Relaxed crystal structures

LiTiTa2N4 (P-3m1), relaxed in r2SCAN:
{"group": "P-3m1", "cell": {"a": 3.008, "c": 10.339}, "sites": [["Li", "1a", 0, 0, 0], ["Ti", "1b", 0, 0, 0.5], ["Ta", "2d", "2/3", "1/3", 0.2478], ["N", "2d", "1/3", "2/3", 0.1365], ["N", "2d", "1/3", "2/3", 0.386]]}

LiTiTa2N4 (Pnnm), no spin, relaxed in r2SCAN:
{"group": "Pnnm", "cell": {"a": 10.196, "b": 5.166, "c": 2.987}, "sites": [["Li", "2a", 0, 0, 0], ["Ti", "2d", 0, 0.5, 0.5], ["Ta", "4g", 0.255, 0.6566, 0], ["N", "4g", 0.1181, 0.332, 0], ["N", "4g", 0.3735, 0.3142, 0]]}

Li2WReN4 (Pmma), relaxed in r2SCAN:
{"group": "Pmma", "cell": {"a": 10.579, "b": 2.86, "c": 4.96}, "sites": [["Li", "2a", 0, 0, 0], ["Li", "2d", 0, 0.5, 0.5], ["W", "2e", 0.25, 0, 0.6705], ["Re", "2f", 0.25, 0.5, 0.1664], ["N", "4i", 0.1342, 0, 0.3324], ["N", "4j", 0.1338, 0.5, 0.8355]]}

ZnGa11N12 (P31m), relaxed in r2SCAN:
{"group": "P31m", "cell": {"a": 5.523, "c": 10.412}, "sites": [["Zn", "1a", 0, 0, 0.0007], ["Ga", "2b", "1/3", "2/3", 0.0007], ["N", "1a", 0, 0, 0.194], ["N", "2b", "1/3", "2/3", 0.1888], ["Ga", "3c", 0.3319, 0, 0.2502], ["N", "3c", 0.3341, 0, 0.439], ["Ga", "1a", 0, 0, 0.4999], ["Ga", "2b", "1/3", "2/3", 0.5], ["N", "1a", 0, 0, 0.6884], ["N", "2b", "1/3", "2/3", 0.6874], ["Ga", "3c", 0.334, 0, 0.7508], ["N", "3c", 0.3428, 0, 0.9366]]}

ZnIn11N12 (P31m), relaxed in r2SCAN:
{"group": "P31m", "cell": {"a": 6.101, "c": 11.387}, "sites": [["Zn", "1a", 0, 0, 0.0015], ["In", "2b", "1/3", "2/3", -0.0008], ["N", "1a", 0, 0, 0.1817], ["N", "2b", "1/3", "2/3", 0.189], ["In", "3c", 0.3292, 0, 0.2465], ["N", "3c", 0.3336, 0, 0.4378], ["In", "1a", 0, 0, 0.499], ["In", "2b", "1/3", "2/3", 0.5003], ["N", "1a", 0, 0, 0.6878], ["N", "2b", "1/3", "2/3", 0.6912], ["In", "3c", 0.33, 0, 0.7543], ["N", "3c", 0.3201, 0, 0.9435]]}

Zn3Ga24N27H2 (R3m), relaxed in r2SCAN:
{"group": "R3m", "cell": {"a": 9.631, "c": 23.473}, "sites": [["Zn", "3a", 0, 0, -0.0009], ["Zn", "3a", 0, 0, 0.3263], ["Zn", "3a", 0, 0, 0.6598], ["Ga", "18c", 0.3319, -0.0003, -0.0015], ["Ga", "9b", 0.2151, 0.7849, 0.1109], ["Ga", "9b", 0.5486, 0.4514, 0.1103], ["Ga", "9b", 0.8903, 0.1097, 0.1109], ["Ga", "9b", 0.1118, 0.8882, 0.8889], ["Ga", "9b", 0.4442, 0.5558, 0.8896], ["Ga", "9b", 0.7786, 0.2214, 0.8897], ["N", "3a", 0, 0, 0.0852], ["N", "3a", 0, 0, 0.4302], ["N", "3a", 0, 0, 0.7626], ["N", "18c", 0.3317, 0.0006, 0.0824], ["N", "9b", 0.2217, 0.7783, 0.1944], ["N", "9b", 0.5551, 0.4449, 0.1937], ["N", "9b", 0.8892, 0.1108, 0.1943], ["N", "9b", 0.1142, 0.8858, 0.9708], ["N", "9b", 0.4476, 0.5524, 0.9723], ["N", "9b", 0.7809, 0.2191, 0.9721], ["H", "3a", 0, 0, 0.4741], ["H", "3a", 0, 0, 0.8064]]}

ZnGa11N12H (P31m), no spin, relaxed in r2SCAN:
{"group": "P31m", "cell": {"a": 5.552, "c": 10.536}, "sites": [["Zn", "1a", 0, 0, -0.0571], ["Ga", "2b", "1/3", "2/3", -0.0023], ["H", "1a", 0, 0, 0.1179], ["N", "1a", 0, 0, 0.2142], ["N", "2b", "1/3", "2/3", 0.1888], ["Ga", "3c", 0.3444, 0, 0.2553], ["N", "3c", 0.3348, 0, 0.4407], ["Ga", "1a", 0, 0, 0.5024], ["Ga", "2b", "1/3", "2/3", 0.5014], ["N", "1a", 0, 0, 0.6905], ["N", "2b", "1/3", "2/3", 0.6851], ["Ga", "3c", 0.3422, 0, 0.7486], ["N", "3c", 0.3501, 0, 0.934]]}

ZnSc11N12 (Cmmm), relaxed in PBEsol:
{"group": "Cmmm", "cell": {"a": 6.304, "b": 8.92, "c": 9.458}, "sites": [["Zn", "2a", 0, 0, 0], ["Sc", "4k", 0, 0, 0.3295], ["Sc", "2b", 0.5, 0, 0], ["Sc", "4l", 0, 0.5, 0.3325], ["Sc", "4f", 0.25, 0.25, 0.5], ["Sc", "8m", 0.25, 0.25, 0.164], ["N", "4h", 0.2504, 0, 0.5], ["N", "8o", 0.2544, 0, 0.1712], ["N", "4i", 0, 0.2575, 0], ["N", "8n", 0, 0.2488, 0.3332]]}

LiTiV2N4 (Cmmm), relaxed in PBEsol:
{"group": "Cmmm", "cell": {"a": 5.784, "b": 8.059, "c": 2.899}, "sites": [["Li", "2a", 0, 0, 0], ["Ti", "2b", 0.5, 0, 0], ["V", "4f", 0.25, 0.25, 0.5], ["N", "4h", 0.2558, 0, 0.5], ["N", "4i", 0, 0.2483, 0]]}

MgMnGa2N4 (Pmn21), relaxed in r2SCAN:
{"group": "Pmn2_1", "cell": {"a": 6.374, "b": 5.75, "c": 5.072}, "sites": [["Mn", "2a", 0, 0.8302, 0.5], ["Mg", "2a", 0, 0.1599, -0.0033], ["Ga", "4b", 0.2479, 0.3363, 0.5024], ["N", "2a", 0, 0.8149, 0.866], ["N", "2a", 0, 0.1571, 0.4149], ["N", "4b", 0.2709, 0.3425, 0.8882]]}

Mg2MnTiN4 (P2/m), relaxed in PBEsol:
{"group": "P2/m", "cell": {"a": 5.082, "b": 2.952, "c": 5.244, "beta": 109.11}, "sites": [["Mn", "1a", 0, 0, 0], ["Ti", "1e", 0.5, 0.5, 0], ["Mg", "1f", 0, 0.5, 0.5], ["Mg", "1g", 0.5, 0, 0.5], ["N", "2m", 0.7467, 0, 0.2291], ["N", "2n", 0.2357, 0.5, 0.2259]]}

Mg2CrVN4 (P2/m), relaxed in r2SCAN:
{"group": "P2/m", "cell": {"a": 5.045, "b": 2.93, "c": 5.216, "beta": 108.44}, "sites": [["Cr", "1a", 0, 0, 0], ["V", "1e", 0.5, 0.5, 0], ["Mg", "1f", 0, 0.5, 0.5], ["Mg", "1g", 0.5, 0, 0.5], ["N", "2m", 0.7383, 0, 0.2282], ["N", "2n", 0.251, 0.5, 0.2297]]}

Mg4Cr3TiN8 (R-3m), relaxed in PBEsol:
{"group": "R-3m", "cell": {"a": 5.819, "c": 14.882}, "sites": [["Ti", "3a", 0, 0, 0], ["Cr", "9e", 0.5, 0, 0], ["Mg", "3b", 0, 0, 0.5], ["Mg", "9d", 0.5, 0, 0.5], ["N", "6c", 0, 0, 0.2585], ["N", "18h", 0.4979, 0.5021, 0.2569]]}

ZnFe3Ga28N32 (P3m1), relaxed in PBEsol:
{"group": "P3m1", "cell": {"a": 12.732, "c": 5.191}, "sites": [["Zn", "1a", 0, 0, 0.0003], ["Ga", "3d", 0.2498, 0.7502, 0], ["Ga", "3d", 0.4999, 0.5001, 0.0006], ["Ga", "3d", 0.7501, 0.2499, -0.0014], ["Ga", "6e", 0.2485, -0.0012, -0.0026], ["Ga", "1b", "1/3", "2/3", 0.5013], ["Ga", "3d", 0.0821, 0.9179, 0.5035], ["Ga", "3d", 0.5828, 0.4172, 0.5013], ["Fe", "3d", 0.8336, 0.1664, 0.4991], ["Ga", "6e", 0.3333, 0.4164, 0.5014], ["N", "1a", 0, 0, 0.3863], ["N", "3d", 0.2499, 0.7501, 0.3769], ["N", "3d", 0.5, 0.5, 0.3767], ["N", "3d", 0.7502, 0.2498, 0.3767], ["N", "6e", 0.2509, 0.0012, 0.3755], ["N", "1b", "1/3", "2/3", 0.8774], ["N", "3d", 0.0863, 0.9137, 0.8736], ["N", "3d", 0.5834, 0.4166, 0.8771], ["N", "3d", 0.8332, 0.1668, 0.8724], ["N", "6e", 0.3343, 0.4175, 0.8769]]}

FeGa7N8 (P3m1), relaxed in r2SCAN:
{"group": "P3m1", "cell": {"a": 6.385, "c": 5.195}, "sites": [["Fe", "1a", 0, 0, 0], ["Ga", "3d", 0.4999, 0.5001, 0.0009], ["Ga", "1b", "1/3", "2/3", 0.5006], ["Ga", "3d", 0.833, 0.167, 0.5006], ["N", "1a", 0, 0, 0.3795], ["N", "3d", 0.4999, 0.5001, 0.3773], ["N", "1b", "1/3", "2/3", 0.8772], ["N", "3d", 0.8322, 0.1678, 0.8769]]}
